Relaxed surfaces of Mn6Co5Ga (Cmmm)

Miller indices refer to the conventional cell with roughly a = 4.1 Å, b = 12.2 Å, c = 5.8 Å. A slab's termination, or an adsorbate's site, needn't be the most stable one. Unless it was free, the lattice is the bulk crystal's, which may come from another functional.

A (010) slab (10 Co, 2 Ga and 12 Mn atoms, net moment 57.8 μB), relaxed in r2SCAN with the first 8 atoms held:
24
Lattice="4.0987 0 0 0 5.8437 0 0 0 24.5675" pbc="T T F"
Co 0 0 11.275
Mn 2.049 1.359 11.275
Ga 0 2.922 11.275
Mn 2.049 4.485 11.275
Co 2.049 0 13.309
Co 2.049 2.922 13.292
Mn 0 1.423 13.399
Mn 0 4.42 13.399
Co 0 0 7.111
Co 0 2.922 7.144
Mn 2.049 1.474 7.279
Mn 2.049 4.37 7.279
Mn 0 1.413 9.137
Mn 0 4.431 9.137
Co 2.049 0 9.225
Co 2.049 2.922 9.271
Mn 2.049 1.428 15.316
Mn 2.049 4.415 15.316
Co 0 0 15.392
Co 0 2.922 15.414
Co 2.049 0 17.434
Mn 0 1.411 17.387
Ga 2.049 2.922 17.418
Mn 0 4.432 17.387

A (100) slab (25 Co, 5 Ga and 30 Mn atoms, net moment 147.7 μB), relaxed in r2SCAN:
60
Lattice="5.8437 0 0 0 12.3041 0 0 0 22.4775" pbc="T T F"
Mn 1.396 0 7.128
Mn 4.448 0 7.128
Co 0 2.023 7.122
Co 2.922 2.017 7.147
Co 0 6.152 7.059
Ga 2.922 6.152 7.095
Co 0 10.281 7.122
Co 2.922 10.287 7.147
Mn 1.45 4.038 7.206
Mn 4.394 4.038 7.206
Mn 1.45 8.266 7.206
Mn 4.394 8.266 7.206
Co 0 0 9.186
Ga 2.922 0 9.223
Mn 1.424 2.096 9.18
Mn 4.42 2.096 9.18
Co 0 4.109 9.182
Co 2.922 4.13 9.189
Mn 1.365 6.152 9.16
Mn 4.478 6.152 9.16
Co 0 8.195 9.182
Co 2.922 8.174 9.189
Mn 1.424 10.208 9.18
Mn 4.42 10.208 9.18
Mn 1.363 0 11.239
Mn 4.481 0 11.239
Co 0 2.031 11.239
Co 2.922 2.017 11.239
Mn 1.42 4.023 11.239
Mn 4.423 4.023 11.239
Co 0 6.152 11.239
Ga 2.922 6.152 11.239
Mn 1.42 8.281 11.239
Mn 4.423 8.281 11.239
Co 0 10.273 11.239
Co 2.922 10.287 11.239
Co 0 0 13.291
Ga 2.922 0 13.255
Mn 1.424 2.096 13.297
Mn 4.42 2.096 13.297
Co 0 4.109 13.295
Co 2.922 4.13 13.289
Mn 1.365 6.152 13.317
Mn 4.478 6.152 13.317
Co 0 8.195 13.295
Co 2.922 8.174 13.289
Mn 1.424 10.208 13.297
Mn 4.42 10.208 13.297
Mn 1.396 0 15.35
Mn 4.448 0 15.35
Co 2.922 2.017 15.331
Mn 1.45 4.038 15.271
Mn 4.394 4.038 15.271
Mn 1.45 8.266 15.271
Mn 4.394 8.266 15.271
Co 2.922 10.287 15.331
Co 0 2.023 15.355
Co 0 6.152 15.418
Ga 2.922 6.152 15.382
Co 0 10.281 15.355

A (001) slab (10 Co, 2 Ga and 12 Mn atoms, net moment 56.4 μB), relaxed in r2SCAN with the first 12 atoms held:
24
Lattice="4.0987 0 0 -2.0494 6.1521 0 0 0 24.469" pbc="T T F"
Co 2.049 0 10.062
Co 0 2.034 10.062
Co 2.049 4.118 10.062
Mn 0 0 11.421
Mn 2.049 2.124 11.485
Mn 0 4.028 11.485
Ga 2.049 0 12.984
Co 0 2.017 12.984
Co 2.049 4.135 12.984
Mn 0 0 14.547
Mn 2.049 2.124 14.482
Mn 0 4.028 14.482
Ga 2.049 0 7.183
Co 0 1.883 7.177
Co 2.049 4.269 7.177
Mn 2.049 2.112 8.616
Mn 0 4.04 8.616
Mn 0 0 8.69
Co 2.049 0 15.904
Co 0 2.04 15.911
Co 2.049 4.112 15.911
Mn 0 0 17.322
Mn 2.049 2.049 17.309
Mn 0 4.103 17.309

A (132) slab (25 Co, 5 Ga and 30 Mn atoms, net moment 147.6 μB), relaxed in r2SCAN:
60
Lattice="8.6975 0 0 2.9029 8.2322 0 0 0 22.6555" pbc="T T F"
Ga 1.457 1.046 7.197
Co 4.337 1.05 7.196
Co 7.252 1.068 7.224
Mn 5.78 3.102 7.201
Mn 8.697 3.149 7.183
Co 7.257 5.141 7.179
Co 4.359 5.153 7.186
Co 10.13 5.159 7.165
Mn 2.921 3.142 7.331
Mn 2.893 7.174 7.289
Mn 5.818 7.176 7.269
Mn 8.696 7.219 7.294
Mn 2.842 5.145 9.192
Mn 5.826 5.203 9.168
Mn 2.945 1.045 9.327
Mn 5.759 0.994 9.255
Mn 8.688 0.983 9.324
Co 1.417 3.077 9.26
Co 4.38 3.116 9.299
Ga 7.255 3.092 9.338
Mn 8.73 5.192 9.26
Co 4.363 7.209 9.256
Co 7.237 7.206 9.252
Co 10.153 7.208 9.26
Mn 2.895 7.268 11.25
Co 1.437 1.011 11.319
Co 4.363 1.031 11.336
Co 7.249 1.021 11.328
Mn 2.845 3.014 11.324
Ga 4.352 5.137 11.328
Co 7.228 5.122 11.315
Co 10.173 5.153 11.341
Mn 8.655 7.181 11.254
Mn 5.858 7.261 11.332
Mn 5.809 3.007 11.406
Mn 8.745 3.093 11.401
Mn 2.855 0.997 13.329
Mn 5.809 1.059 13.332
Ga 10.146 7.182 13.318
Mn 8.738 1.048 13.4
Co 1.466 3.068 13.404
Co 4.34 3.065 13.4
Co 7.248 3.066 13.396
Mn 8.671 5.083 13.396
Co 4.323 7.158 13.357
Co 7.286 7.197 13.396
Mn 2.877 5.072 13.487
Mn 5.861 5.129 13.464
Mn 5.782 7.132 15.324
Co 7.245 0.974 15.431
Mn 2.885 3.098 15.387
Mn 5.81 3.1 15.366
Mn 8.705 3.055 15.361
Co 1.463 0.992 15.459
Ga 4.343 0.996 15.458
Co 4.344 5.121 15.469
Co 7.271 5.115 15.49
Co 10.143 5.133 15.477
Mn 8.704 7.125 15.472
Mn 2.923 7.173 15.454
